Relaxed crystal structures

LaY2Al9 (R-3m), relaxed in r2SCAN:
{"group": "R-3m", "cell": {"a": 5.607, "c": 26.337}, "sites": [["La", "3a", 0, 0, 0], ["Y", "6c", 0, 0, 0.1417], ["Al", "3b", 0, 0, 0.5], ["Al", "6c", 0, 0, 0.3356], ["Al", "18h", 0.163, 0.837, 0.2492]]}

GaAl3 (Pm-3m), relaxed in revTPSS:
{"group": "Pm-3m", "cell": {"a": 4.02}, "sites": [["Ga", "1a", 0, 0, 0], ["Al", "3c", 0, 0.5, 0.5]]}

GaAl3 (R-3m), relaxed in r2SCAN:
{"group": "R-3m", "cell": {"a": 2.863, "c": 27.289}, "sites": [["Ga", "3a", 0, 0, 0], ["Al", "3b", 0, 0, 0.5], ["Al", "6c", 0, 0, 0.2496]]}

Ga2Al5 (R-3m), relaxed in r2SCAN:
{"group": "R-3m", "cell": {"a": 2.846, "c": 48.873}, "sites": [["Ga", "6c", 0, 0, 0.1417], ["Al", "3a", 0, 0, 0], ["Al", "6c", 0, 0, 0.2863], ["Al", "6c", 0, 0, 0.4273]]}

Ga2Al5 (C2/m), relaxed in r2SCAN:
{"group": "C2/m", "cell": {"a": 4.949, "b": 2.837, "c": 16.519, "beta": 99.51}, "sites": [["Ga", "4i", 0.2282, 0, 0.424], ["Al", "2a", 0, 0, 0], ["Al", "4i", 0.4098, 0, 0.1408], ["Al", "4i", 0.8223, 0, 0.2814]]}

Ga2Al5 (P-3m1), relaxed in r2SCAN:
{"group": "P-3m1", "cell": {"a": 2.845, "c": 16.347}, "sites": [["Ga", "2c", 0, 0, 0.4196], ["Al", "1a", 0, 0, 0], ["Al", "2d", "1/3", "2/3", 0.1403], ["Al", "2d", "1/3", "2/3", 0.7202]]}

Ga2Al3 (R-3m), relaxed in r2SCAN:
{"group": "R-3m", "cell": {"a": 2.851, "c": 35.329}, "sites": [["Ga", "6c", 0, 0, 0.4628], ["Al", "3a", 0, 0, 0], ["Al", "6c", 0, 0, 0.2686]]}

GaAl (P-3m1), relaxed in r2SCAN:
{"group": "P-3m1", "cell": {"a": 2.885, "c": 9.337}, "sites": [["Ga", "2c", 0, 0, 0.1403], ["Al", "2d", "1/3", "2/3", 0.38]]}

Ga4Al5 (R-3m), relaxed in r2SCAN:
{"group": "R-3m", "cell": {"a": 2.854, "c": 63.832}, "sites": [["Ga", "6c", 0, 0, 0.4049], ["Ga", "6c", 0, 0, 0.4462], ["Al", "3a", 0, 0, 0], ["Al", "6c", 0, 0, 0.1489], ["Al", "6c", 0, 0, 0.2977]]}

Ga3Al4 (R-3m), relaxed in r2SCAN:
{"group": "R-3m", "cell": {"a": 2.868, "c": 98.309}, "sites": [["Ga", "6c", 0, 0, 0.0344], ["Ga", "6c", 0, 0, 0.0611], ["Ga", "6c", 0, 0, 0.4867], ["Al", "6c", 0, 0, 0.6781], ["Al", "6c", 0, 0, 0.4175], ["Al", "6c", 0, 0, 0.7739], ["Al", "6c", 0, 0, 0.1303]]}

Al3B4 (R-3m), relaxed in LDA:
{"group": "R-3m", "cell": {"a": 2.975, "c": 25.837}, "sites": [["Al", "3a", 0, 0, 0], ["Al", "6c", 0, 0, 0.1258], ["B", "6c", 0, 0, 0.2707], ["B", "6c", 0, 0, 0.3964]]}

Al2B (P-3m1), relaxed in LDA:
{"group": "P-3m1", "cell": {"a": 2.933, "c": 9.96}, "sites": [["Al", "2c", 0, 0, 0.1655], ["Al", "2d", "1/3", "2/3", 0.3882], ["B", "2d", "1/3", "2/3", -0.0048]]}

GaAl3B4 (R-3m), relaxed in r2SCAN:
{"group": "R-3m", "cell": {"a": 2.994, "c": 32.376}, "sites": [["Ga", "3b", 0, 0, 0.5], ["Al", "3a", 0, 0, 0], ["Al", "6c", 0, 0, 0.1018], ["B", "6c", 0, 0, 0.281], ["B", "6c", 0, 0, 0.3829]]}

GaAl4B6 (R-3m), relaxed in LDA:
{"group": "R-3m", "cell": {"a": 2.973, "c": 41.891}, "sites": [["Ga", "3b", 0, 0, 0.5], ["Al", "6c", 0, 0, 0.0389], ["Al", "6c", 0, 0, 0.1167], ["B", "6c", 0, 0, 0.2551], ["B", "6c", 0, 0, 0.3332], ["B", "6c", 0, 0, 0.4102]]}

Al2B3 (R-3m), relaxed in LDA:
{"group": "R-3m", "cell": {"a": 2.975, "c": 35.562}, "sites": [["Al", "6c", 0, 0, 0.0457], ["Al", "6c", 0, 0, 0.137], ["B", "6c", 0, 0, 0.2422], ["B", "6c", 0, 0, 0.3334], ["B", "6c", 0, 0, 0.4248]]}

Al2B3 (R-3m), relaxed in r2SCAN:
{"group": "R-3m", "cell": {"a": 2.98, "c": 72.483}, "sites": [["Al", "3a", 0, 0, 0], ["Al", "3b", 0, 0, 0.5], ["Al", "6c", 0, 0, 0.0451], ["Al", "6c", 0, 0, 0.0904], ["Al", "6c", 0, 0, 0.1362], ["B", "6c", 0, 0, 0.3109], ["B", "6c", 0, 0, 0.3558], ["B", "6c", 0, 0, 0.2659], ["B", "6c", 0, 0, 0.4007], ["B", "6c", 0, 0, 0.2206], ["B", "6c", 0, 0, 0.4457]]}

Al2B3 (P-31m), relaxed in r2SCAN:
{"group": "P-31m", "cell": {"a": 5.153, "c": 25.833}, "sites": [["Al", "2c", "1/3", "2/3", 0], ["Al", "2e", 0, 0, 0.1237], ["Al", "4h", "1/3", "2/3", 0.1238], ["Al", "4h", "1/3", "2/3", 0.2472], ["Al", "2e", 0, 0, 0.3693], ["Al", "4h", "1/3", "2/3", 0.3714], ["Al", "6k", 0.3311, 0, 0.4571], ["B", "6k", 0.333, 0, 0.0624], ["B", "6k", 0.667, 0, 0.0623], ["B", "6k", 0.3327, 0, 0.1856], ["B", "6k", 0.6672, 0, 0.1854], ["B", "6k", 0.3327, 0, 0.3097], ["B", "6k", 0.667, 0, 0.3103]]}
